Relaxed structures: In0.9375Ga0.0625As/Al0.3125Ga0.6875P0.125Sb0.875 on InP(001)

Each layer is strained to the substrate's lattice, and an alloy is one quasirandom cell.

A superlattice of the two layers (Al9As24Ga16In23P3Sb21), relaxed in r2SCAN:
96
Lattice="8.3226 0 0 0 8.3226 0 0 0 37.2823" pbc="T T T"
In 4.161 4.281 0.709
In 4.167 8.2 0.685
In 8.317 8.303 0.837
In 0.002 4.172 0.856
As 6.199 4.185 2.345
As 2.124 8.306 2.335
As 6.197 8.298 2.336
As 2.123 4.177 2.357
In 2.119 2.075 3.927
In 6.201 2.078 3.89
In 2.085 6.247 3.935
In 6.236 6.244 3.935
As 4.182 2.079 5.536
As 8.3 2.079 5.46
As 4.163 6.244 5.503
As 8.32 6.244 5.487
In 4.186 4.181 7.087
In 8.295 4.163 7.056
In 4.187 8.303 7.09
In 8.294 8.321 7.059
As 2.071 0.006 8.599
As 2.071 4.157 8.599
As 6.249 4.257 8.699
As 6.249 8.228 8.7
In 2.078 2.081 10.166
In 6.243 2.08 10.168
In 2.077 6.243 10.159
Ga 6.244 6.243 10.165
As 4.257 6.246 11.63
As 8.225 6.245 11.628
As 0.001 2.08 11.727
As 4.159 2.079 11.725
In 8.302 4.189 13.247
In 4.181 4.184 13.252
In 4.178 8.303 13.263
In 8.304 8.298 13.255
As 2.076 4.179 14.801
As 6.245 4.159 14.841
As 2.074 8.311 14.821
As 6.247 0.008 14.85
In 2.06 2.095 16.387
In 6.261 2.088 16.423
In 2.083 6.234 16.399
In 6.237 6.24 16.397
As 0.003 2.105 18.046
As 4.156 2.089 17.968
As 4.164 6.238 17.976
As 8.317 6.238 17.975
Ga 4.156 0.004 19.309
Ga 4.175 4.162 19.331
Al 8.322 8.292 19.329
Ga 8.304 4.216 19.397
Sb 2.109 4.208 20.909
Sb 2.1 8.281 20.899
Sb 6.215 8.292 20.904
Sb 6.208 4.202 20.984
Al 2.086 2.081 22.409
Al 6.234 2.044 22.481
Al 2.243 6.249 22.566
Ga 6.087 6.294 22.6
Sb 0.031 2.035 24.024
Sb 4.13 2.059 24.028
Sb 0.015 6.273 24.005
P 4.135 6.282 24.028
Ga 4.153 4.31 25.388
Ga 8.318 4.163 25.507
Al 4.02 8.183 25.525
Ga 0.145 8.303 25.648
Sb 2.107 4.177 27.006
Sb 6.207 4.186 27.011
P 2.111 8.287 27.004
Sb 6.227 8.299 27.019
Ga 2.11 1.925 28.417
Ga 2.087 6.379 28.444
Ga 6.226 2.079 28.556
Ga 6.244 6.243 28.593
Sb 4.13 2.041 30.082
Sb 0.039 2.06 30.075
Sb 0.044 6.272 30.069
Sb 4.126 6.273 30.08
Ga 0.048 4.193 31.635
Ga 4.108 4.159 31.601
Al 0.002 8.301 31.707
Ga 4.161 8.317 31.681
Sb 6.216 4.194 33.16
Sb 2.102 4.197 33.251
Sb 2.107 8.276 33.273
Sb 6.216 8.284 33.27
Al 2.074 2.081 34.779
Al 6.245 2.108 34.756
Al 2.249 6.232 34.931
Ga 6.096 6.209 34.878
Sb 4.166 2.091 36.323
Sb 8.314 2.085 36.343
P 4.181 6.227 36.32
Sb 8.315 6.228 36.314
